Relaxed surfaces of Rh2Ir3 (I4/mmm)

Miller indices refer to the conventional cell with roughly a = 2.7 Å, c = 19.3 Å. A slab's termination, or an adsorbate's site, needn't be the most stable one. Unless it was free, the lattice is the bulk crystal's, which may come from another functional.

A (105) slab (12 Ir and 8 Rh atoms), relaxed in RPBE:
20
Lattice="2.7362 0 0 -1.3681 11.8621 0 0 0 21.0659" pbc="T T F"
Ir 1.368 0.784 7.231
Rh 0 3.182 7.235
Ir 1.368 5.545 7.244
Rh 0 7.917 7.221
Ir 1.368 10.32 7.24
Rh 0 1.605 9.44
Ir 1.368 3.969 9.429
Rh 0 6.344 9.428
Ir 1.368 8.727 9.438
Ir 0 11.078 9.423
Rh 0 0.023 11.638
Ir 1.368 2.399 11.637
Rh 0 4.763 11.626
Ir 1.368 7.152 11.642
Ir 0 9.502 11.628
Ir 1.368 0.823 13.822
Rh 0 3.185 13.831
Ir 1.368 5.583 13.834
Ir 0 7.909 13.826
Rh 1.368 10.313 13.845

A (105) slab with S added as an adsorbate (36 Ir, 24 Rh and 1 S atoms), relaxed in RPBE with the first 30 atoms held:
61
Lattice="8.2086 0 0 -1.3681 11.8621 0 0 0 21.0659" pbc="T T F"
Ir 1.368 0.784 5.981
Ir 4.104 0.784 5.981
Ir 6.841 0.784 5.981
Rh 0 3.182 5.985
Rh 2.736 3.182 5.985
Rh 5.472 3.182 5.985
Ir 1.368 5.545 5.994
Ir 4.104 5.545 5.994
Ir 6.841 5.545 5.994
Rh 0 7.917 5.971
Rh 2.736 7.917 5.971
Rh 5.472 7.917 5.971
Ir 1.368 10.32 5.99
Ir 4.104 10.32 5.99
Ir 6.841 10.32 5.99
Rh 0 1.605 8.19
Rh 2.736 1.605 8.19
Rh 5.472 1.605 8.19
Ir 1.368 3.969 8.179
Ir 4.104 3.969 8.179
Ir 6.841 3.969 8.179
Rh 0 6.344 8.178
Rh 2.736 6.344 8.178
Rh 5.472 6.344 8.178
Ir 1.368 8.727 8.188
Ir 4.104 8.727 8.188
Ir 6.841 8.727 8.188
Ir 0 11.078 8.173
Ir 2.736 11.078 8.173
Ir 5.472 11.078 8.173
Rh -0.001 0.032 10.397
Rh 2.738 0.024 10.387
Rh 5.47 0.025 10.389
Ir 1.363 2.393 10.391
Ir 4.105 2.4 10.391
Ir 6.848 2.393 10.39
Rh -0.001 4.753 10.383
Rh 2.735 4.761 10.377
Rh 5.476 4.762 10.376
Ir 1.367 7.145 10.388
Ir 6.842 7.148 10.388
Ir 4.105 7.152 10.386
Ir -0.001 9.505 10.378
Ir 2.737 9.51 10.378
Ir 5.475 9.507 10.378
Ir 4.107 0.819 12.562
Rh 2.773 3.217 12.582
Rh 5.441 3.221 12.583
Ir 1.366 5.583 12.579
Ir 4.107 5.589 12.583
Ir 6.848 5.588 12.578
Ir 0.011 7.91 12.573
Ir 2.739 7.905 12.573
Ir 5.465 7.907 12.574
Rh 1.362 10.302 12.589
Rh 4.111 10.303 12.591
Rh 6.843 10.259 12.597
Ir 1.435 0.8 12.662
Ir 6.778 0.802 12.661
Rh 0.004 3.219 12.658
S 0.002 1.558 14.273

A (105) slab with S added as an adsorbate (36 Ir, 24 Rh and 1 S atoms), relaxed in RPBE with the first 30 atoms held:
61
Lattice="8.2086 0 0 -1.3681 11.8621 0 0 0 21.0659" pbc="T T F"
Ir 1.368 0.784 5.981
Ir 4.104 0.784 5.981
Ir 6.841 0.784 5.981
Rh 0 3.182 5.985
Rh 2.736 3.182 5.985
Rh 5.472 3.182 5.985
Ir 1.368 5.545 5.994
Ir 4.104 5.545 5.994
Ir 6.841 5.545 5.994
Rh 0 7.917 5.971
Rh 2.736 7.917 5.971
Rh 5.472 7.917 5.971
Ir 1.368 10.32 5.99
Ir 4.104 10.32 5.99
Ir 6.841 10.32 5.99
Rh 0 1.605 8.19
Rh 2.736 1.605 8.19
Rh 5.472 1.605 8.19
Ir 1.368 3.969 8.179
Ir 4.104 3.969 8.179
Ir 6.841 3.969 8.179
Rh 0 6.344 8.178
Rh 2.736 6.344 8.178
Rh 5.472 6.344 8.178
Ir 1.368 8.727 8.188
Ir 4.104 8.727 8.188
Ir 6.841 8.727 8.188
Ir 0 11.078 8.173
Ir 2.736 11.078 8.173
Ir 5.472 11.078 8.173
Rh 0.006 0.025 10.395
Rh 2.736 0.026 10.379
Rh 5.466 0.025 10.396
Ir 1.379 2.392 10.399
Ir 4.096 2.392 10.401
Ir 6.841 2.4 10.38
Rh -0.002 4.763 10.372
Rh 2.738 4.756 10.372
Rh 5.474 4.76 10.371
Ir 1.367 7.151 10.383
Ir 4.105 7.152 10.388
Ir 6.84 7.153 10.386
Ir 0.007 9.508 10.383
Ir 2.731 9.508 10.383
Ir 5.473 9.511 10.372
Ir 6.843 0.815 12.572
Rh 0.001 3.201 12.574
Rh 2.738 3.221 12.576
Rh 5.477 3.202 12.576
Ir 1.363 5.574 12.579
Ir 4.111 5.58 12.58
Ir 6.844 5.582 12.583
Ir 0.008 7.898 12.573
Ir 2.733 7.891 12.572
Ir 5.472 7.901 12.569
Rh 4.137 10.276 12.586
Rh 6.809 10.278 12.584
Ir 1.288 0.839 12.664
Ir 4.19 0.839 12.664
Rh 1.367 10.263 12.682
S 2.741 0.092 14.254
